Relaxed structures: P63/mmc AgCoO2(0001) on Pnnm FeP2(001)

4 cells of AgCoO2(0001) on 1 of FeP2(001), with [1-100] along [100]; the film is strained by −0.5% and −1.5% in the plane and +0.7% along its normal. The learned potential PET-MAD placed the film on the substrate, for up to three pairs of terminations. DFT then relaxed up to 6 Å on each side of the interface, with the rest of the substrate held and the rest of the film rigid, and the same atoms of each slab alone.

The interface (16 Ag, 16 Co, 17 Fe, 32 O and 34 P atoms), relaxed in r2SCAN+rVV10:
115
Lattice="4.9182 0 0 0 5.6211 0 0 0 60.48" pbc="T T F"
Fe 0.003 0.001 6.873
P 0.801 2.02 6.86
P 4.126 3.601 6.856
P 3.302 0.743 8.058
Fe 2.461 2.813 8.084
P 1.624 4.885 8.055
Fe 0.003 0.002 9.484
P 0.84 2.074 9.461
P 4.081 3.555 9.461
P 3.301 0.731 10.801
Fe 2.46 2.811 10.803
P 1.619 4.89 10.801
Fe 0 0 12.145
P 0.84 2.076 12.145
P 4.078 3.545 12.145
P 3.299 0.735 13.5
Fe 2.459 2.811 13.5
P 1.619 4.886 13.5
Fe 0 0 14.856
P 0.84 2.076 14.856
P 4.078 3.545 14.856
P 3.299 0.735 16.211
Fe 2.459 2.811 16.211
P 1.619 4.886 16.211
Fe 0 0 17.566
P 0.84 2.076 17.566
P 4.078 3.545 17.566
P 3.299 0.735 18.922
Fe 2.459 2.811 18.922
P 1.619 4.886 18.922
Fe 0 0 20.277
P 0.84 2.076 20.277
P 4.078 3.545 20.277
P 3.299 0.735 21.632
Fe 2.459 2.811 21.632
P 1.619 4.886 21.632
Fe 0 0 22.988
P 0.84 2.076 22.988
P 4.078 3.545 22.988
P 3.302 0.732 24.354
Fe 2.46 2.811 24.353
P 1.617 4.889 24.354
Fe 0.001 0.001 25.677
P 0.841 2.068 25.679
P 4.079 3.554 25.679
P 3.3 0.725 27.102
Fe 2.461 2.811 27.078
P 1.621 4.898 27.101
Fe 0.002 0.001 28.332
P 0.771 2.003 28.328
P 4.153 3.62 28.325
Ag 2.471 0 29.769
Ag 2.464 2.814 29.862
O 3.681 0.752 31.588
O 1.26 2.18 31.622
O 3.668 3.547 31.605
O 1.254 4.98 31.608
Co 4.515 2.165 32.542
Co 4.517 4.98 32.535
Co 2.061 0.762 32.585
Co 2.055 3.579 32.605
O 0.415 0.757 33.524
O 2.895 2.164 33.546
O 0.406 3.575 33.531
O 2.895 4.986 33.542
Ag 0.425 0.761 35.644
Ag 2.884 2.167 35.644
Ag 0.425 3.572 35.644
Ag 2.884 4.977 35.644
O 0.427 0.762 37.758
O 2.886 2.168 37.758
O 0.427 3.573 37.758
O 2.886 4.978 37.758
Co 2.063 0.763 38.726
Co 4.522 2.168 38.726
Co 2.063 3.573 38.726
Co 4.522 4.979 38.726
O 3.699 0.763 39.694
O 1.239 2.168 39.694
O 3.699 3.573 39.694
O 1.239 4.979 39.694
Ag 3.701 0.765 41.807
Ag 1.242 2.17 41.807
Ag 3.701 3.576 41.807
Ag 1.242 4.981 41.807
O 3.701 0.764 43.92
O 1.242 2.17 43.92
O 3.701 3.575 43.92
O 1.242 4.98 43.92
Co 2.064 0.763 44.889
Co 4.524 2.169 44.889
Co 2.064 3.574 44.889
Co 4.524 4.979 44.889
O 0.428 0.763 45.857
O 2.888 2.168 45.857
O 0.428 3.573 45.857
O 2.888 4.979 45.857
Ag 0.425 0.761 47.97
Ag 2.884 2.167 47.97
Ag 0.425 3.572 47.97
Ag 2.884 4.977 47.97
O 0.409 0.762 50.083
O 2.9 2.167 50.065
O 0.409 3.572 50.083
O 2.9 4.977 50.065
Co 2.058 0.762 50.998
Co 2.058 3.573 50.998
Co 4.521 2.167 51.053
Co 4.521 4.978 51.053
O 3.667 0.762 52.004
O 1.265 2.168 51.961
O 3.667 3.573 52.004
O 1.265 4.978 51.961
Ag 2.718 2.183 53.706
Ag 2.718 4.994 53.706

The strained slab of P63/mmc AgCoO2(0001) alone (16 Ag, 16 Co and 32 O atoms), relaxed in r2SCAN+rVV10:
64
Lattice="4.9182 0 0 0 5.6211 0 0 0 38.4" pbc="T T F"
Ag 0.283 0.765 7.24
Ag 0.283 3.575 7.24
O 3.73 0.761 9.01
O 1.22 2.166 8.987
O 3.73 3.571 9.01
O 1.22 4.976 8.987
Co 2.072 0.761 9.938
Co 2.072 3.571 9.938
Co 4.526 2.166 9.977
Co 4.525 4.977 9.977
O 0.445 0.761 10.935
O 2.884 2.166 10.921
O 0.446 3.571 10.935
O 2.884 4.976 10.921
Ag 0.436 0.76 13.037
Ag 2.895 2.166 13.037
Ag 0.436 3.571 13.037
Ag 2.895 4.976 13.037
O 0.438 0.761 15.151
O 2.897 2.167 15.151
O 0.438 3.572 15.151
O 2.897 4.977 15.151
Co 2.074 0.762 16.119
Co 4.533 2.167 16.119
Co 2.074 3.572 16.119
Co 4.533 4.978 16.119
O 3.71 0.762 17.087
O 1.25 2.167 17.087
O 3.71 3.572 17.087
O 1.25 4.978 17.087
Ag 3.713 0.764 19.2
Ag 1.253 2.17 19.2
Ag 3.713 3.575 19.2
Ag 1.253 4.98 19.2
O 3.712 0.763 21.313
O 1.253 2.168 21.313
O 3.712 3.574 21.313
O 1.253 4.979 21.313
Co 2.076 0.762 22.282
Co 4.535 2.168 22.282
Co 2.076 3.573 22.282
Co 4.535 4.978 22.282
O 0.44 0.762 23.25
O 2.899 2.167 23.25
O 0.44 3.572 23.25
O 2.899 4.978 23.25
Ag 0.436 0.76 25.363
Ag 2.895 2.166 25.363
Ag 0.436 3.571 25.363
Ag 2.895 4.976 25.363
O 0.42 0.761 27.476
O 2.911 2.166 27.457
O 0.42 3.571 27.476
O 2.911 4.976 27.457
Co 2.069 0.761 28.39
Co 4.532 2.166 28.445
Co 2.069 3.572 28.39
Co 4.532 4.977 28.445
O 3.678 0.761 29.397
O 1.277 2.167 29.354
O 3.678 3.572 29.397
O 1.277 4.977 29.354
Ag 2.729 2.182 31.099
Ag 2.729 4.993 31.099
